Relaxed structures from a DFT study of gaseous AlHI; name: hydridoiodoaluminium

They can include metastable forms and fragments. An ion may have rearranged or come apart. Learned potentials proposed many of the starting structures.

The neutral form of AlHI (1 Al, 1 H and 1 I atoms, doublet), relaxed in ωB97X-D3(BJ):
3
pbc="F F F"
Al 0.097 0.655 0.37
H -1.396 0.24 0.757
I 1.299 -0.895 -1.127

The cation of AlHI (1 Al, 1 H and 1 I atoms, charge +1, singlet), relaxed in ωB97X-D3(BJ):
3
pbc="F F F"
Al -0.206 0.086 0.138
H -1.408 0.567 0.982
I 1.614 -0.653 -1.119

The anion of AlHI (1 Al, 1 H and 1 I atoms, charge -1, singlet), relaxed in ωB97X-D3(BJ):
3
pbc="F F F"
Al 0.133 0.934 0.449
H -1.304 0.091 0.664
I 1.17 -1.024 -1.113
